Relaxed point defects in Sr3Sc2O5Te (P4/mmm)

Each is one defect in a periodic cell, named by the atoms that it adds and removes. Nearby atoms may have rearranged, and its site needn't be the most stable one. Unless it was free, the lattice is the bulk crystal's, which may come from another functional.

Sr in place of one Te atom (O40Sc16Sr25Te7, charge +2), relaxed in r2SCAN+rVV10:
88
Lattice="-8.2387 -8.2387 0 8.2387 -8.2387 0 0 -8.2387 11.0945" pbc="T T T"
O 0.05 -12.358 0.001
O 4.044 -12.359 0
O -4.101 -8.238 0.002
O 0.053 -4.12 0
O 4.044 -4.12 0
Sr -2.054 -10.278 0.102
Sr 2.058 -10.311 0.102
O -0.024 -8.241 0.056
Sr -2.053 -6.198 0.104
Sr 2.057 -6.167 0.102
Sc -0.013 -16.475 1.922
Sc -4.131 -12.354 1.938
Sc 4.107 -12.359 1.939
Sc 0.001 -12.364 1.952
Sc -4.13 -8.238 1.953
Sc -0.001 -8.24 2.015
Sc 4.124 -8.237 1.952
Sc 0.001 -4.112 1.951
O -2.068 -12.32 2.143
O -2.068 -4.156 2.14
O -0.008 -14.411 2.194
O 2.056 -12.325 2.21
O -4.092 -10.299 2.181
O 4.079 -10.301 2.174
O -6.182 -8.237 2.164
O 2.063 -8.238 2.247
O 6.167 -8.237 2.226
O -4.092 -6.176 2.182
O 4.08 -6.175 2.175
O 2.057 -4.152 2.21
O -0.007 -2.065 2.191
O -0.004 -10.304 2.251
O -2.068 -8.238 2.253
O -0.004 -6.174 2.25
Sr 6.112 -10.37 3.547
Sr 2.109 -14.366 3.557
Sr -2.128 -14.345 3.55
Sr -6.13 -10.348 3.555
Sr -2.077 -10.314 3.686
Sr 2.07 -10.309 3.693
Sr -2.077 -6.162 3.685
Sr 2.069 -6.167 3.692
Te -0.015 -20.312 5.547
Sr -0.047 -16.477 5.546
Te 3.825 -16.478 5.544
Te -0.015 -12.644 5.549
Te -4.12 -12.358 5.548
Te 4.119 -12.358 5.548
Te -0.01 -8.238 5.549
Te -3.824 -16.478 5.55
Sr -6.172 -14.41 7.404
Sr 6.158 -14.399 7.405
Sr -2.08 -10.319 7.406
Sr 2.065 -10.308 7.404
Sr -2.125 -18.602 7.549
Sr 2.112 -18.593 7.535
Sr -2.123 -14.353 7.55
Sr 2.11 -14.364 7.535
O -0.011 -22.651 8.843
O 6.164 -16.478 8.824
O -0.011 -10.304 8.845
O 2.055 -20.633 8.883
O -4.162 -18.539 8.915
O -0.005 -18.545 8.902
O 4.145 -18.543 8.918
O -6.184 -16.478 8.861
O -2.07 -16.479 8.903
O 2.061 -16.479 8.901
O -4.161 -14.418 8.914
O -0.005 -14.413 8.905
O 4.145 -14.415 8.918
O 2.055 -12.324 8.883
O -2.069 -20.632 8.953
O -2.069 -12.325 8.956
Sc 0.001 -20.591 9.144
Sc -4.118 -16.479 9.144
Sc 4.107 -16.479 9.14
Sc 0.001 -12.366 9.144
Sc -0.013 -8.238 9.08
Sc -0.003 -16.48 9.172
Sc -4.133 -12.363 9.156
Sc 4.106 -12.356 9.156
O 8.19 -16.476 11.038
Sr -6.188 -14.42 10.999
Sr 6.175 -14.422 10.987
Sr -2.062 -10.293 10.987
Sr 2.049 -10.296 10.998
O 4.142 -16.477 11.093

Sr in place of one Te atom (O40Sc16Sr25Te7, charge +4), loosely relaxed in r2SCAN+rVV10:
88
Lattice="-8.2387 -8.2387 0 8.2387 -8.2387 0 0 -8.2387 11.0945" pbc="T T T"
O 0.234 -12.527 0.019
O 0.235 -3.956 0.018
Sr 2.043 -10.386 0.107
Sr -2.045 -10.275 0.126
O -0.33 -8.239 0.094
O 4.567 -8.238 0.06
Sr -2.042 -6.201 0.125
Sr 2.043 -6.094 0.107
Sc -0.031 -16.477 1.828
Sc 4.084 -12.376 1.877
Sc -4.156 -12.339 1.876
Sc -4.092 -8.237 1.915
Sc 0.027 -12.427 1.964
O -2.064 -12.326 2.005
Sc -0.009 -8.24 2.03
Sc 4.202 -8.238 1.988
O -2.063 -4.151 2.005
Sc 0.029 -4.053 1.964
O -4.066 -10.297 2.135
O 4.098 -10.303 2.136
O -6.203 -8.237 2.054
O 2.107 -8.238 2.091
O -4.064 -6.178 2.135
O 4.096 -6.174 2.135
O 0.009 -10.338 2.197
O 0.01 -6.142 2.199
O 2.065 -12.336 2.283
O 2.065 -4.141 2.284
O -2.062 -8.237 2.399
O -0.024 -14.495 2.476
O -0.023 -1.982 2.47
O -1.935 -16.478 2.828
Sr 2.187 -14.359 3.576
Sr -2.251 -14.161 3.589
Sr 5.993 -10.554 3.592
Sr -6.054 -10.355 3.578
Sr -2.062 -10.323 3.671
Sr 2.075 -10.304 3.663
Sr -2.061 -6.153 3.674
Sr 2.075 -6.174 3.666
Sr -0.517 -16.474 4.881
Te 3.736 -16.475 5.536
Te 0.016 -8.241 5.508
Te -0.021 -20.213 5.558
Te -3.834 -16.474 5.579
Te -0.024 -12.742 5.561
Te 4.091 -12.385 5.576
Te -4.145 -12.333 5.583
Sr -6.168 -14.429 7.403
Sr 6.152 -14.401 7.38
Sr -2.086 -10.315 7.38
Sr 2.073 -10.286 7.402
Sr -2.125 -18.661 7.571
Sr 2.105 -18.555 7.572
Sr 2.107 -14.401 7.573
Sr -2.128 -14.296 7.573
O -2 -16.478 8.62
O 6.155 -16.478 8.665
O -0.015 -22.663 8.8
O 2.052 -20.642 8.802
O 2.053 -12.313 8.801
O -0.014 -10.292 8.8
O -4.151 -18.537 8.943
O -4.152 -14.418 8.944
O -0.001 -14.421 8.948
O -0.002 -18.536 8.953
O 4.153 -18.53 8.955
O -6.17 -16.476 9.04
O 4.153 -14.426 8.956
O -2.066 -20.645 9.062
Sc -4.054 -16.478 9.123
O 2.053 -16.48 9.085
Sc -4.15 -12.35 9.131
Sc 4.089 -12.367 9.131
O -2.065 -12.311 9.062
Sc -0.046 -8.239 9.077
Sc 0.022 -20.616 9.158
Sc 4.154 -16.479 9.216
Sc 0.023 -12.341 9.157
Sc -0.03 -16.478 9.279
Sr -6.098 -14.38 10.92
Sr 6.143 -14.37 10.911
Sr -2.096 -10.348 10.909
Sr 2.141 -10.337 10.917
O 7.843 -16.478 11.033
O 3.835 -20.591 11.061
O -3.789 -16.476 11.073
O 3.834 -12.364 11.061

Sr in place of one Te atom (O40Sc16Sr25Te7, charge -2, atomic moments summing to 0.7 μB), relaxed in r2SCAN+rVV10:
88
Lattice="-8.2387 -8.2387 0 8.2387 -8.2387 0 0 -8.2387 11.0945" pbc="T T T"
Sr 6.164 -10.269 0.017
Sr 1.965 -10.189 0.039
O -0.24 -8.536 0.038
O 4.527 -8.038 0.038
Sr -1.975 -6.166 0.007
Sr 2.043 -6.243 0.016
O 4.085 -4.457 0.004
O 0.016 -3.696 0.023
O -0.008 -14.365 1.729
O -6.127 -8.246 1.699
Sc -4.126 -12.398 1.929
Sc 4.088 -12.42 1.909
Sc 0.001 -12.302 1.889
Sc -4.072 -8.212 1.875
Sc -0.005 -16.478 1.996
O -4.083 -10.302 2.027
O 4.101 -10.319 2.018
Sc -0.036 -8.271 1.958
O 2.074 -8.24 2.021
Sc 4.187 -8.205 1.967
O -0.002 -6.171 2.027
Sc 0.011 -4.061 1.951
O -2.058 -12.327 2.143
O -2.073 -4.169 2.123
O 2.046 -12.347 2.188
O 2.06 -4.141 2.2
O -4.123 -6.204 2.329
O 4.105 -6.186 2.342
O 0.017 -10.288 2.396
O 6.19 -8.264 2.369
O -2.055 -8.239 2.368
O -0.011 -2.063 2.373
Sr -2.026 -14.356 3.643
Sr 2.013 -14.429 3.597
Sr 6.073 -10.409 3.62
Sr -6.1 -10.29 3.578
Sr -2.077 -10.315 3.696
Sr 2.088 -10.304 3.67
Sr -2.061 -6.168 3.69
Sr 2.041 -6.181 3.662
Te 0.021 -20.51 5.543
Sr -0.176 -16.728 5.546
Te -4.061 -16.498 5.536
Te 3.954 -16.483 5.539
Te 0.029 -12.43 5.54
Te 4.077 -12.4 5.541
Te -4.128 -12.344 5.545
Te 0.011 -8.209 5.54
Sr -6.199 -14.418 7.421
Sr -2.026 -14.356 7.443
Sr 6.178 -14.405 7.392
Sr -2.074 -10.316 7.388
Sr 2.091 -10.301 7.414
Sr -2.168 -18.642 7.465
Sr 2.143 -18.526 7.508
Sr 2.016 -14.426 7.475
O -0.013 -18.538 8.704
O -2.05 -16.496 8.727
O 6.185 -16.475 8.706
O -4.135 -14.422 8.741
O 0.018 -10.287 8.688
O 4.112 -14.445 8.758
O 2.058 -20.615 8.89
O -2.055 -12.33 8.946
O 2.048 -12.347 8.889
O -2.076 -20.646 8.952
O -0.002 -22.646 9.061
Sc 0.009 -20.533 9.13
O -4.139 -18.556 9.067
O 4.162 -18.54 9.055
O -6.166 -16.476 9.054
Sc 0.003 -16.476 9.087
Sc -4.054 -16.442 9.119
Sc -0.038 -8.269 9.124
Sc 4.171 -16.452 9.215
Sc -4.125 -12.395 9.153
Sc 4.088 -12.419 9.174
Sc 0.006 -12.302 9.195
O 2.118 -16.494 9.4
O 0.002 -14.364 9.355
O -3.73 -16.271 11.049
O -0.23 -8.54 11.044
Sr -1.976 -22.634 11.072
O 0.007 -20.171 11.06
Sr -2.078 -18.501 11.071
Sr -6.2 -14.478 11.062
O -4.162 -12.689 11.079
Sr 1.955 -10.178 11.05

Sr in place of one Te atom (O40Sc16Sr25Te7, charge -4), relaxed in r2SCAN+rVV10:
88
Lattice="-8.2387 -8.2387 0 8.2387 -8.2387 0 0 -8.2387 11.0945" pbc="T T T"
Sr -2.158 -10.251 0.003
Sr 6.08 -10.256 0.024
Sr 1.885 -10.224 0.044
O 4.548 -8.046 0.024
Sr -1.945 -6.201 0.036
Sr 2.055 -6.223 0.018
O 4.371 -4.399 0.008
O -0.205 -3.696 0.025
O -0.29 -8.544 0.069
O -6.146 -8.243 1.529
O -0.027 -14.364 1.707
Sc -4.093 -12.4 1.929
Sc 4.114 -12.413 1.897
Sc -0.043 -12.301 1.884
Sc -4.115 -8.211 1.889
Sc 4.173 -8.204 1.949
Sc 0.001 -16.473 1.958
O 2.043 -12.327 1.964
O -4.073 -10.304 2.029
O 4.11 -10.315 2.011
Sc -0.058 -8.272 1.985
O 2.06 -8.244 1.999
O -0.024 -6.167 2.028
Sc -0.029 -4.057 1.951
O 2.059 -4.146 2.008
O -2.058 -12.322 2.295
O 6.189 -8.257 2.328
O -4.145 -6.195 2.306
O 4.094 -6.187 2.322
O -2.076 -4.163 2.26
O 0.01 -10.29 2.405
O -2.077 -8.233 2.397
O 0.009 -2.053 2.364
Sr 1.991 -14.375 3.586
Sr 6.086 -10.366 3.64
Sr -6.086 -10.331 3.564
Sr 2.029 -6.169 3.645
Sr -2.018 -14.395 3.654
Sr -2.092 -10.305 3.731
Sr 2.09 -10.317 3.651
Sr -2.099 -6.171 3.719
Sr 0.132 -16.818 5.543
Te -4.058 -16.493 5.528
Te 3.841 -16.489 5.547
Te -4.147 -12.373 5.544
Te 0.067 -12.441 5.543
Te 4.059 -12.362 5.543
Te 0.029 -8.191 5.539
Te 0.054 -20.47 5.55
Sr -2.139 -18.599 7.446
Sr -6.2 -14.412 7.443
Sr -2.001 -14.408 7.4
Sr 6.15 -14.412 7.36
Sr -2.075 -10.315 7.363
Sr 2.103 -10.308 7.434
Sr 2.176 -18.568 7.541
Sr 2.017 -14.378 7.51
O 0.021 -18.53 8.721
O 6.175 -16.467 8.678
O -4.127 -14.43 8.74
O 0.024 -10.293 8.681
O -2.07 -20.65 8.813
O -2.041 -16.483 8.752
O 4.112 -14.435 8.808
O -2.044 -12.352 8.783
O -0.013 -22.645 9.067
O 2.066 -20.624 9.087
Sc -0.022 -20.534 9.128
O 4.196 -18.553 9.076
O -4.115 -18.548 9.064
O -6.169 -16.48 9.074
Sc 0.01 -16.477 9.122
Sc -4.055 -16.44 9.141
O 2.055 -12.325 9.11
Sc -0.05 -8.273 9.103
Sc 4.151 -16.46 9.199
Sc -4.077 -12.411 9.155
Sc 4.126 -12.403 9.185
Sc -0.029 -12.307 9.198
O 0.011 -14.368 9.395
O 2.109 -16.504 9.5
Sr -1.957 -22.669 11.026
Sr 1.872 -10.215 11.035
O -0.295 -8.552 11.013
O -0.211 -20.171 11.056
O -3.68 -16.288 11.067
Sr -6.2 -14.441 11.063
O -3.878 -12.667 11.077

Sr in place of one Te atom (O40Sc16Sr25Te7, charge +3, atomic moments summing to 0.3 μB), relaxed in r2SCAN+rVV10:
88
Lattice="-8.2387 -8.2387 0 8.2387 -8.2387 0 0 -8.2387 11.0945" pbc="T T T"
O 0.203 -12.69 0.032
O -3.994 -8.239 0.001
O 4.578 -8.239 0.037
O 0.201 -3.789 0.031
Sr 1.988 -10.359 0.064
Sr -2.024 -10.196 0.089
O -0.24 -8.242 0.09
Sr -2.023 -6.285 0.09
Sr 1.99 -6.12 0.067
Sc -0.049 -16.477 1.863
Sc -4.153 -12.354 1.855
Sc 4.087 -12.36 1.854
Sc 0.02 -12.465 1.967
O -2.067 -12.357 2.022
Sc -4.127 -8.238 1.953
Sc 0.007 -8.24 2.023
Sc 4.206 -8.238 1.959
O -2.066 -4.119 2.022
Sc 0.02 -4.011 1.967
O 0.009 -10.357 2.14
O -4.074 -10.308 2.132
O 2.101 -8.239 2.104
O -4.075 -6.168 2.131
O 0.008 -6.121 2.141
O 4.082 -10.302 2.151
O -6.221 -8.237 2.181
O 4.082 -6.174 2.151
O 2.062 -12.353 2.269
O -2.068 -8.238 2.32
O 2.061 -4.123 2.272
O -0.022 -14.517 2.574
O -0.023 -1.96 2.576
O -2 -16.476 2.713
Sr 2.205 -14.335 3.618
Sr -2.259 -14.202 3.624
Sr 5.979 -10.512 3.621
Sr -6.033 -10.379 3.616
Sr -2.055 -10.337 3.642
Sr 2.069 -10.315 3.65
Sr 2.069 -6.165 3.649
Sr -2.057 -6.141 3.642
Sr -0.322 -16.472 4.876
Te 0.021 -8.236 5.445
Te 3.831 -16.475 5.525
Te -0.023 -20.291 5.57
Te -3.808 -16.475 5.622
Te -0.026 -12.666 5.569
Te 4.097 -12.37 5.599
Te -4.146 -12.347 5.598
Sr 6.156 -14.408 7.348
Sr -2.08 -10.31 7.347
Sr -6.178 -14.428 7.375
Sr 2.059 -10.29 7.372
Sr 2.055 -14.436 7.55
Sr -2.065 -18.6 7.593
Sr 2.057 -18.52 7.554
Sr -2.063 -14.356 7.588
O -0.019 -22.679 8.747
O 6.167 -16.478 8.656
O -0.018 -10.278 8.746
O 2.044 -20.635 8.791
O 2.043 -12.322 8.791
O -4.156 -18.542 8.927
O 4.145 -18.523 8.9
O -2.05 -16.478 8.883
O -4.154 -14.413 8.926
O 4.142 -14.432 8.901
O -2.065 -20.648 9.035
O -6.191 -16.477 8.975
O -2.063 -12.309 9.032
O 0.005 -18.573 9.107
Sc -4.101 -16.477 9.127
O 0.007 -14.385 9.108
Sc 4.087 -12.375 9.098
Sc -4.15 -12.34 9.096
Sc -0.047 -8.24 9.078
Sc 0.02 -20.655 9.178
Sc -0.003 -16.479 9.239
O 2.081 -16.478 9.153
Sc 4.167 -16.479 9.198
Sc 0.021 -12.301 9.176
Sr -6.05 -14.392 10.92
Sr 6.137 -14.367 10.904
Sr -2.101 -10.351 10.905
Sr 2.186 -10.323 10.921
O 3.847 -20.556 11.037
O 7.906 -16.479 11.047
O 3.843 -12.396 11.038

Sr in place of one Te atom (O40Sc16Sr25Te7, charge +1, atomic moments summing to 0.4 μB), loosely relaxed in r2SCAN+rVV10:
88
Lattice="-8.2387 -8.2387 0 8.2387 -8.2387 0 0 -8.2387 11.0945" pbc="T T T"
O 0.289 -12.367 -0.001
Sr 2.034 -10.301 0.032
O -0.334 -8.241 0.044
O 4.587 -8.235 0.049
Sr 2.03 -6.178 0.028
O 0.292 -4.102 -0.001
Sr -2.002 -10.267 0.064
Sr -2 -6.21 0.061
O -6.155 -8.24 1.817
Sc -0.024 -16.478 1.945
Sc 0.037 -12.354 1.938
Sc 4.06 -12.383 1.918
Sc -4.175 -12.337 1.918
Sc -4.074 -8.237 1.885
Sc 0.039 -4.119 1.937
O -2.073 -12.303 2.009
Sc -0.025 -8.238 1.982
O 2.086 -8.238 2.04
Sc 4.197 -8.238 1.972
O -2.074 -4.176 2.005
O -0.03 -14.401 2.128
O -0.03 -2.076 2.138
O -4.117 -10.287 2.169
O 0.007 -10.296 2.221
O 4.105 -10.31 2.162
O -4.12 -6.191 2.177
O 0.008 -6.178 2.22
O 4.108 -6.168 2.171
O 2.052 -12.349 2.363
O -2.058 -8.237 2.385
O 2.054 -4.128 2.364
O 6.203 -8.24 2.556
Sr 6.107 -10.473 3.55
Sr 2.066 -14.448 3.615
Sr -2.122 -14.246 3.556
Sr -6.164 -10.269 3.609
Sr -2.078 -10.304 3.687
Sr 2.075 -10.288 3.682
Sr -2.078 -6.171 3.688
Sr 2.077 -6.19 3.682
Te -0.031 -20.403 5.548
Sr -0.56 -16.515 5.519
Te 3.988 -16.481 5.538
Te -0.034 -12.518 5.548
Te 4.106 -12.378 5.549
Te -4.134 -12.338 5.548
Te 0.048 -8.234 5.54
Te -3.931 -16.48 5.552
Sr -6.169 -14.429 7.409
Sr 6.159 -14.409 7.399
Sr -2.078 -10.307 7.399
Sr 2.07 -10.285 7.408
Sr 2.076 -18.501 7.488
Sr 2.07 -14.453 7.479
Sr -2.116 -14.263 7.547
Sr -2.126 -18.697 7.554
O -2.043 -16.478 8.602
O 2.051 -20.604 8.728
O 6.18 -16.477 8.687
O 2.051 -12.351 8.724
O 0 -22.658 8.869
O -4.142 -18.548 8.932
O 4.126 -18.524 8.927
O -4.14 -14.407 8.924
O 4.124 -14.432 8.92
O 0.002 -10.296 8.866
O -0.026 -18.553 8.977
O -0.023 -14.401 8.984
O -2.075 -20.648 9.085
O -6.164 -16.476 9.05
Sc -4.057 -16.476 9.125
O -2.073 -12.308 9.085
Sc -0.034 -8.239 9.117
Sc 0.037 -20.601 9.154
Sc -0.016 -16.478 9.154
Sc 4.177 -16.477 9.223
Sc 0.039 -12.353 9.154
Sc 4.06 -12.382 9.169
Sc -4.176 -12.338 9.169
O 2.093 -16.478 9.283
Sr -1.999 -22.664 11.03
Sr -2.001 -10.291 11.026
O 3.758 -20.601 11.091
O -3.699 -16.474 11.053
O 7.89 -16.48 11.055
Sr -6.198 -14.423 11.062
O 3.758 -12.363 11.092
Sr 2.045 -10.292 11.061

Sr in place of one Te atom (O40Sc16Sr25Te7, charge -1, atomic moments summing to 0.3 μB), relaxed in r2SCAN+rVV10:
88
Lattice="-8.2387 -8.2387 0 8.2387 -8.2387 0 0 -8.2387 11.0945" pbc="T T T"
Sr -2.097 -10.292 0.026
O -0.251 -8.538 0.023
O 4.486 -8.03 0.032
Sr 2.053 -6.233 0.016
Sr -1.985 -6.132 0.029
O 4.073 -4.459 0.014
O 0.044 -3.74 0.013
Sr 2.006 -10.192 0.052
O -6.127 -8.257 1.734
O -0.011 -14.372 1.77
Sc -4.123 -12.401 1.943
Sc 4.074 -12.428 1.918
Sc 0.009 -12.301 1.891
Sc -4.066 -8.212 1.873
Sc 0.017 -4.072 1.946
Sc -0.01 -16.489 1.996
O -4.073 -10.304 2.02
O 4.093 -10.32 2.013
Sc -0.035 -8.271 1.954
O 2.073 -8.236 2.019
Sc 4.186 -8.203 1.966
O 0.001 -6.177 2.021
O -2.051 -12.326 2.138
O -2.076 -4.183 2.098
O 2.042 -12.355 2.216
O 2.064 -4.146 2.213
O -4.132 -6.209 2.332
O 0.017 -10.285 2.39
O 6.189 -8.263 2.37
O -2.052 -8.239 2.37
O 4.12 -6.188 2.355
O -0.014 -2.073 2.352
Sr 1.997 -14.451 3.625
Sr 6.066 -10.426 3.582
Sr -6.1 -10.283 3.567
Sr -2.006 -14.355 3.651
Sr -2.072 -10.313 3.706
Sr 2.085 -10.304 3.676
Sr -2.064 -6.17 3.692
Sr 2.049 -6.181 3.664
Te 0.013 -20.486 5.535
Te -4.019 -16.505 5.537
Te 4.073 -12.402 5.535
Te -4.129 -12.346 5.546
Te 0.034 -8.184 5.544
Sr -0.274 -16.828 5.618
Te 3.981 -16.489 5.554
Te 0.026 -12.376 5.557
Sr -6.191 -14.408 7.426
Sr 6.18 -14.401 7.396
Sr -2.041 -14.312 7.45
Sr -2.068 -10.305 7.387
Sr 2.09 -10.295 7.416
Sr -2.2 -18.678 7.471
Sr 2.158 -18.529 7.499
Sr 2.016 -14.416 7.473
O -0.014 -18.523 8.633
O -2.037 -16.488 8.635
O 6.188 -16.468 8.722
O -4.128 -14.414 8.745
O 0.021 -10.28 8.706
O 4.107 -14.438 8.756
O 2.061 -20.593 8.862
O 2.052 -12.349 8.875
O -2.073 -20.644 8.972
O -2.058 -12.312 8.971
O 0.008 -22.633 9.066
Sc 0.013 -20.525 9.131
O -4.133 -18.554 9.075
O 4.156 -18.535 9.056
O -6.153 -16.47 9.054
Sc -0.02 -16.492 9.126
Sc -4.042 -16.438 9.117
Sc -0.029 -8.258 9.129
Sc 4.17 -16.444 9.201
Sc -4.129 -12.389 9.164
Sc 4.085 -12.421 9.186
Sc 0.01 -12.299 9.178
O 2.098 -16.496 9.32
O -0.011 -14.379 9.261
O -3.711 -16.269 11.044
Sr -1.983 -22.64 11.079
O 0.036 -20.161 11.059
Sr 6.172 -18.513 11.084
Sr -6.203 -14.485 11.079
O -4.199 -12.686 11.085
Sr 1.959 -10.186 11.051
O -0.221 -8.531 11.05

Sr in place of one Te atom (O40Sc16Sr25Te7, charge -3, atomic moments summing to 0.3 μB), loosely relaxed in r2SCAN+rVV10:
88
Lattice="-8.2387 -8.2387 0 8.2387 -8.2387 0 0 -8.2387 11.0945" pbc="T T T"
Sr 1.865 -10.219 0.045
Sr 6.084 -10.244 0.042
O -0.276 -8.537 0.045
O 4.504 -8.042 0.01
Sr -6.2 -6.216 0.001
O -0.194 -3.723 0.022
O -6.135 -8.258 1.579
O 0.007 -14.377 1.743
Sc -4.073 -12.41 1.918
Sc 4.13 -12.396 1.913
Sc -0.043 -12.314 1.902
Sc -4.104 -8.211 1.898
Sc 4.155 -8.207 1.932
Sc 0.012 -16.486 2.003
O 2.049 -12.331 2.001
O -4.052 -10.313 2.036
O 4.096 -10.304 2.045
Sc -0.068 -8.272 1.961
O 2.042 -8.237 2.026
O -0.032 -6.168 2.033
Sc -0.038 -4.06 1.952
O 2.065 -4.15 2.022
O -2.051 -12.375 2.322
O 6.163 -8.255 2.261
O -4.14 -6.185 2.298
O 4.097 -6.19 2.322
O -2.073 -4.131 2.299
O 0.003 -10.293 2.387
O -2.077 -8.231 2.392
O 0.025 -2.064 2.385
Sr -6.047 -10.369 3.549
Sr 2.006 -14.37 3.615
Sr 2.075 -10.307 3.646
Sr 2.023 -6.176 3.629
Sr -2.028 -14.457 3.693
Sr -2.086 -10.312 3.723
Sr 6.1 -10.291 3.671
Sr -2.092 -6.167 3.713
Te 0.06 -20.511 5.544
Sr 0.374 -16.813 5.531
Te 3.921 -16.495 5.544
Te -4.126 -12.385 5.54
Te 0.045 -12.408 5.544
Te 4.076 -12.346 5.54
Te -0.015 -8.182 5.539
Te 4.034 -8.227 5.537
Sr -2.128 -18.521 7.416
Sr -2.024 -14.453 7.38
Sr 6.152 -14.402 7.369
Sr -2.077 -10.317 7.362
Sr 2.079 -10.302 7.435
Sr 2.192 -18.599 7.547
Sr -6.218 -14.414 7.456
Sr 2.014 -14.369 7.475
O 0.024 -18.54 8.714
O 6.167 -16.466 8.683
O -4.141 -14.429 8.743
O 0.004 -10.293 8.696
O -2.07 -20.609 8.778
O -2.069 -16.477 8.835
O 4.105 -14.421 8.802
O -2.044 -12.387 8.769
O -4.133 -18.535 9.027
O -0.031 -22.645 9.062
O 2.065 -20.626 9.068
Sc -0.037 -20.536 9.134
O 4.201 -18.557 9.05
O -6.195 -16.476 9.062
Sc 0.022 -16.483 9.081
Sc -4.082 -16.441 9.149
O 2.055 -12.319 9.076
Sc -0.068 -8.272 9.125
Sc 4.147 -16.454 9.185
Sc -4.071 -12.416 9.16
Sc 4.134 -12.385 9.164
Sc -0.035 -12.312 9.184
O 0.032 -14.375 9.344
O 2.113 -16.512 9.498
Sr -2.151 -18.471 11.048
Sr 1.864 -10.211 11.045
O -0.282 -8.544 11.039
Sr -1.953 -22.693 11.076
O -3.862 -20.844 11.087
O -0.202 -20.202 11.065
O -3.741 -16.277 11.074
Sr -1.946 -14.466 11.088
Sr 2.049 -14.463 11.079
O -3.871 -12.628 11.086

Sr in place of one Sc atom (O40Sc15Sr25Te8, charge -1), relaxed in r2SCAN+rVV10:
88
Lattice="-8.2387 -8.2387 0 8.2387 -8.2387 0 0 -8.2387 11.0945" pbc="T T T"
Sc -4.079 -12.38 1.906
Sc -0.034 -12.293 1.929
Sc 4.14 -12.337 1.913
Sc -4.129 -8.21 1.921
Sc 0.01 -8.229 1.948
Sc 4.045 -8.226 1.932
Sc -0.007 -4.102 1.927
O 2.059 -12.298 1.966
O -4.062 -10.312 2.048
O 6.023 -8.285 2.048
O 2.09 -4.153 1.992
Sr 0.105 -16.534 2.086
O -2.055 -8.207 2.083
O -0.009 -6.167 2.121
O 0.031 -14.242 2.216
O 4.054 -10.301 2.153
O 4.101 -6.174 2.233
O -4.119 -6.139 2.219
O -2.075 -4.136 2.249
O -2.072 -12.336 2.338
O -0.022 -10.255 2.267
O 2.019 -8.22 2.366
O 0.033 -2.295 2.641
O -5.917 -8.261 2.69
Sr -2.048 -14.437 3.633
Sr 2.086 -14.349 3.699
Sr -2.08 -10.267 3.666
Sr 2.044 -10.304 3.668
Sr 6.131 -10.31 3.69
Sr -2.066 -6.174 3.66
Sr 2.046 -6.146 3.667
Sr -6.082 -10.382 3.75
Te 0.004 -12.366 5.546
Te -0.018 -8.22 5.523
Te -4.117 -16.468 5.553
Te -4.113 -12.388 5.573
Te 4.119 -12.37 5.566
Te 0.004 -20.626 5.66
Te -0.018 -16.468 5.654
Te 4.151 -16.466 5.656
Sr 2.081 -10.314 7.337
Sr -2.071 -18.511 7.424
Sr 2.042 -18.542 7.418
Sr 6.209 -14.474 7.427
Sr -6.204 -14.423 7.403
Sr -2.061 -14.44 7.416
Sr 2.04 -14.406 7.416
Sr -2.077 -10.291 7.366
O -0.002 -10.329 8.613
O -2.061 -20.62 8.739
O -6.174 -16.508 8.673
O 2.043 -16.47 8.765
O -4.153 -14.41 8.827
O -2.067 -12.371 8.781
O -0.018 -18.534 8.873
O 4.096 -18.542 8.93
O 4.124 -14.426 8.863
O -4.111 -18.537 8.979
O -0.004 -14.396 9.002
O 2.072 -12.348 9.02
O -0.003 -22.689 9.069
Sc -0.031 -20.591 9.125
O 2.047 -20.602 9.057
Sc -4.173 -16.452 9.145
O -2.082 -16.461 9.068
Sc 0.007 -16.478 9.139
Sc 4.089 -16.476 9.117
O 6.177 -16.511 9.078
Sc -4.095 -12.35 9.098
Sc 4.154 -12.38 9.102
Sc -0.019 -12.311 9.1
Sc 0.054 -8.318 9.124
Sr -2.032 -22.584 11.031
Sr 2.179 -22.477 11.047
Sr 2.142 -10.384 11.002
O 0.216 -8.795 10.97
O -3.823 -20.681 11.051
O -0.325 -20.495 11.069
Sr -2.086 -18.585 11.082
Sr 2.07 -18.475 11.081
Sr 6.242 -18.428 11.061
O 0.277 -16.54 11.09
O -4.507 -16.352 11.076
O 3.781 -16.44 11.066
Sr 2.038 -14.482 11.076
Sr -2.025 -14.283 11.093
O -3.965 -12.513 11.052
O -0.207 -12.132 11.056
